Relaxed surfaces of Ni2K2Si2O7 (P63/mcm)

Miller indices refer to the conventional cell with roughly a = 5.1 Å, c = 13.2 Å. A slab's termination, or an adsorbate's site, needn't be the most stable one. Unless it was free, the lattice is the bulk crystal's, which may come from another functional.

A (10-10) slab (16 K, 16 Ni, 56 O and 16 Si atoms), relaxed in r2SCAN+U:
104
Lattice="5.0603 0 0 0 13.1121 0 0 0 31.6285" pbc="T T F"
K 0.166 3.278 7.34
K 4.895 9.834 7.34
O 3.603 1.292 7.918
O 3.604 5.263 7.917
O 1.456 7.849 7.917
O 1.457 11.82 7.918
Ni 0 0 8.139
Ni 0 6.556 8.139
O 1.114 1.241 9.164
Si 2.706 1.617 9.221
Si 2.706 4.939 9.221
O 1.115 5.315 9.164
O 3.946 7.797 9.164
Si 2.354 8.173 9.221
Si 2.354 11.495 9.221
O 3.946 11.871 9.164
O 2.659 3.278 9.363
O 2.401 9.834 9.363
O 3.398 1.152 10.635
K 0.1 3.278 10.563
O 3.398 5.404 10.635
O 1.662 7.708 10.635
K 4.961 9.834 10.563
O 1.662 11.96 10.635
Ni 0 0 10.79
Ni 0 6.556 10.791
K 2.59 3.278 12.134
K 2.47 9.834 12.134
Ni 2.53 0 12.17
Ni 2.53 6.556 12.17
O 0.807 1.203 12.256
O 0.807 5.353 12.256
O 4.253 7.759 12.256
O 4.253 11.909 12.256
O 3.491 1.187 13.624
Si 0.009 1.59 13.628
O 0.008 3.278 13.635
Si 0.009 4.966 13.628
O 3.491 5.369 13.624
O 1.569 7.743 13.624
Si 5.051 8.146 13.628
O 5.052 9.834 13.635
Si 5.051 11.522 13.628
O 1.569 11.925 13.624
O 0.8 1.192 14.996
O 0.8 5.364 14.996
O 4.261 7.748 14.996
O 4.261 11.92 14.996
Ni 2.53 0 15.084
K 2.536 3.278 15.073
Ni 2.53 6.556 15.084
K 2.524 9.834 15.073
Ni 0 0 16.544
Ni 0 6.556 16.544
O 3.33 1.192 16.632
K 0.006 3.278 16.556
O 3.33 5.364 16.632
O 1.731 7.748 16.632
K 5.054 9.834 16.556
O 1.73 11.92 16.632
O 0.961 1.187 18.004
Si 2.539 1.59 18.001
O 2.538 3.278 17.994
Si 2.54 4.966 18.001
O 0.961 5.369 18.004
O 4.099 7.743 18.004
Si 2.521 8.146 18.001
O 2.522 9.834 17.994
Si 2.521 11.522 18.001
O 4.099 11.925 18.004
O 3.337 1.203 19.372
O 3.337 5.353 19.372
O 1.723 7.759 19.372
O 1.723 11.909 19.372
Ni 0 0 19.458
K 0.06 3.278 19.494
Ni 0 6.556 19.458
K 5 9.834 19.494
Ni 2.53 0 20.838
Ni 2.53 6.556 20.838
O 0.868 1.152 20.993
O 0.868 5.404 20.994
O 4.192 7.708 20.994
O 4.193 11.96 20.993
K 2.63 3.278 21.066
K 2.43 9.834 21.066
O 0.129 3.278 22.265
O 4.931 9.834 22.265
Si 0.176 1.617 22.407
Si 0.176 4.939 22.407
Si 4.884 8.173 22.407
Si 4.884 11.495 22.407
O 3.644 1.241 22.464
O 3.645 5.315 22.464
O 1.415 7.797 22.464
O 1.416 11.871 22.464
Ni 2.53 0 23.489
Ni 2.53 6.556 23.489
O 1.073 1.292 23.711
O 1.074 5.263 23.711
O 3.987 7.849 23.711
O 3.987 11.82 23.711
K 2.696 3.278 24.288
K 2.365 9.834 24.288

A (10-11) slab (24 K, 24 Ni, 84 O and 24 Si atoms), relaxed in r2SCAN+U:
156
Lattice="10.1205 0 0 2.5301 13.825 0 0 0 29.8726" pbc="T T F"
K 2.868 5.308 6.991
K 7.929 5.307 6.991
O 5.602 4.848 7.785
O 10.663 4.848 7.785
O 6.097 8.662 9.142
O 11.157 8.662 9.142
Si 5.019 4.798 9.246
Si 10.079 4.799 9.246
O 3.481 4.247 9.255
O 8.542 4.248 9.255
Ni 2.478 9.854 9.661
Ni 7.538 9.854 9.661
O 3.949 11.214 9.855
O 9.009 11.214 9.856
K 2.499 13.315 9.913
K 7.559 13.315 9.913
O 5.009 6.333 9.956
O 10.069 6.333 9.957
Si 5.174 7.993 10.265
Si 10.234 7.994 10.265
Ni 2.505 3.091 10.374
Ni 7.565 3.091 10.374
O 0.747 3.899 10.409
O 5.807 3.899 10.409
O 3.625 8.476 10.443
O 8.685 8.476 10.443
K 2.52 6.186 10.773
K 7.581 6.186 10.773
O 6.466 10.851 10.999
O 11.527 10.851 10.999
O 1.676 1.419 11.121
O 6.737 1.419 11.121
Si 4.877 11.158 11.17
Si 9.937 11.158 11.17
Ni 5.067 2.552 11.694
Ni 10.128 2.552 11.694
O 5.914 8.037 11.747
O 10.975 8.037 11.747
O 4.913 12.772 11.757
O 9.973 12.772 11.757
O 3.342 3.628 12.089
O 8.402 3.628 12.089
Ni 2.569 9.087 12.202
Ni 7.629 9.087 12.202
Si 2.466 0.524 12.258
Si 7.526 0.524 12.258
O 4.057 0.915 12.325
O 9.118 0.915 12.325
O 4.211 10.336 12.429
O 9.271 10.336 12.429
K 5.089 5.651 12.538
K 10.149 5.652 12.538
K 2.451 12.294 12.968
K 7.511 12.294 12.968
O 0.964 3.188 13.345
O 6.024 3.188 13.345
O 3.335 7.501 13.285
O 8.395 7.501 13.285
Si 2.543 3.569 13.51
Si 7.603 3.569 13.51
Ni 5.065 8.704 13.524
Ni 10.125 8.704 13.524
O 1.722 0.527 13.716
O 6.782 0.527 13.716
O 6.79 9.799 13.954
O 11.851 9.799 13.954
O 2.538 5.124 14.071
O 7.598 5.124 14.071
Ni 5.078 1.59 14.289
Ni 10.139 1.59 14.289
Si 2.536 6.759 14.494
Si 7.597 6.759 14.494
K 5.028 11.801 14.479
K 10.088 11.801 14.479
O 3.352 2.712 14.629
O 8.412 2.712 14.629
O 6.019 7.141 14.603
O 11.08 7.141 14.603
O 4.238 0 15.244
O 9.299 0 15.244
O 4.101 9.396 15.27
O 9.161 9.396 15.27
K 5.092 4.736 15.394
K 10.153 4.736 15.394
Si 2.524 9.778 15.379
Si 7.584 9.778 15.379
Ni 2.512 1.122 15.583
Ni 7.572 1.122 15.583
O 2.522 11.413 15.802
O 7.583 11.413 15.802
O 3.33 6.738 15.919
O 8.39 6.738 15.919
O 0.808 2.185 16.157
O 5.869 2.185 16.157
Ni 5.056 7.833 16.348
Ni 10.116 7.833 16.348
Si 2.517 12.968 16.362
Si 7.577 12.968 16.362
O 4.096 13.349 16.528
O 9.156 13.349 16.528
O 1.726 9.036 16.588
O 6.786 9.036 16.588
K 2.609 4.243 16.905
K 7.67 4.243 16.905
K 5.032 10.886 17.334
K 10.092 10.885 17.334
O 5.909 6.201 17.444
O 10.97 6.201 17.443
O 3.533 1.797 17.548
O 8.593 1.797 17.548
Si 5.124 2.188 17.615
Si 10.184 2.188 17.615
Ni 2.492 7.45 17.67
Ni 7.552 7.45 17.67
O 6.779 12.909 17.784
O 11.839 12.909 17.784
O 5.207 3.765 18.116
O 10.268 3.765 18.116
O 4.206 8.5 18.125
O 9.266 8.5 18.125
Ni 2.523 0.16 18.178
Ni 7.583 0.159 18.178
Si 5.244 5.379 18.703
Si 10.304 5.379 18.703
O 0.854 1.293 18.752
O 5.914 1.293 18.752
O 3.654 5.686 18.873
O 8.714 5.686 18.873
K 2.54 10.351 19.099
K 7.6 10.351 19.099
O 6.496 8.061 19.429
O 11.556 8.061 19.429
O 4.313 12.638 19.464
O 9.374 12.638 19.464
Ni 2.556 13.446 19.498
Ni 7.616 13.446 19.498
Si 4.947 8.544 19.608
Si 10.007 8.543 19.608
O 5.112 10.204 19.916
O 10.172 10.204 19.916
K 2.562 3.222 19.959
K 7.622 3.222 19.959
O 1.111 5.323 20.017
O 6.172 5.323 20.017
Ni 2.582 6.683 20.212
Ni 7.642 6.683 20.212
Si 5.102 11.739 20.626
Si 10.162 11.738 20.626
O 6.639 12.29 20.617
O 11.699 12.289 20.617
O 4.024 7.875 20.73
O 9.084 7.875 20.73
O 4.518 11.689 22.087
O 9.578 11.689 22.087
K 2.192 11.23 22.882
K 7.252 11.229 22.882

A (10-12) slab (16 K, 16 Ni, 56 O and 16 Si atoms), relaxed in r2SCAN+U with the first 52 atoms held:
104
Lattice="5.0603 0 0 0 15.7717 0 0 0 31.0869" pbc="T T F"
O 4.269 1.173 12.377
O 3.321 9.059 12.377
K 0 3.769 12.507
K 2.53 11.655 12.507
O 4.112 6.315 12.563
O 3.478 14.201 12.563
Si 2.53 5.989 12.78
Si 0 13.875 12.78
Ni 2.53 0.232 13.115
Ni 0 8.118 13.115
O 1.739 2.085 13.742
O 2.53 4.581 13.722
O 1.739 7.077 13.702
O 0.791 9.971 13.742
O 0 12.467 13.722
O 0.791 14.962 13.702
Ni 0 1.044 14.329
Ni 2.53 8.93 14.329
Si 2.53 3.172 14.663
Si 0 11.058 14.663
O 4.112 2.847 14.881
K 0 5.393 14.936
O 3.478 10.732 14.881
K 2.53 13.278 14.936
O 3.321 0.103 15.067
O 4.269 7.989 15.067
O 1.739 3.608 16.02
O 0.791 11.494 16.02
O 0.948 0.865 16.206
K 2.53 6.204 16.151
O 1.582 8.75 16.206
K 0 14.09 16.151
Si 2.53 0.539 16.424
Si 0 8.425 16.424
Ni 0 2.667 16.758
Ni 2.53 10.553 16.758
O 3.321 1.626 17.345
O 4.269 9.512 17.345
O 4.269 4.52 17.385
O 0 7.016 17.365
O 3.321 12.406 17.385
O 2.53 14.902 17.365
Ni 2.53 3.479 17.972
Ni 0 11.365 17.972
Si 0 5.608 18.307
Si 2.53 13.493 18.307
O 1.582 5.282 18.524
O 0.948 13.168 18.524
K 2.53 7.828 18.58
K 0 15.714 18.58
O 0.791 2.538 18.71
O 1.739 10.424 18.71
K 2.222 2.816 6.946
K 0.308 10.702 6.946
O 4.579 3.209 7.691
O 3.012 11.095 7.691
O 1.616 4.172 8.999
O 0.914 12.057 8.999
Si 0.072 3.659 9.099
Si 2.458 11.544 9.099
Ni 2.572 5.673 9.706
Ni 5.019 13.559 9.706
O 4.326 4.85 9.946
O 3.264 12.736 9.946
O 3.306 7.535 10.09
O 4.285 15.421 10.09
O 0.047 2.306 10.175
O 2.483 10.192 10.175
Ni 5.025 6.583 10.803
Ni 2.565 14.469 10.803
Si 5.059 0.814 10.966
K 2.57 2.782 11.013
Si 2.532 8.7 10.966
K 5.021 10.667 11.013
O 1.564 0.389 11.208
O 0.966 8.275 11.208
O 1.697 5.566 11.454
O 0.833 13.452 11.454
O 4.227 6.031 19.633
O 3.363 13.917 19.633
O 3.496 3.322 19.879
O 4.095 11.208 19.879
K 2.492 0.929 20.072
Si 0.002 2.897 20.121
K 0.038 8.814 20.072
Si 2.529 10.783 20.121
Ni 2.495 5.014 20.284
Ni 0.035 12.9 20.284
O 5.013 1.404 20.912
O 2.578 9.29 20.912
O 0.775 4.062 20.997
O 1.755 11.948 20.997
O 1.795 6.747 21.141
O 0.735 14.633 21.141
Ni 0.041 5.923 21.381
Ni 2.489 13.809 21.381
Si 4.988 0.053 21.987
Si 2.602 7.938 21.987
O 4.146 7.425 22.088
O 3.444 15.31 22.088
O 0.482 0.502 23.395
O 2.048 8.388 23.395
K 2.839 0.896 24.14
K 4.751 8.781 24.14
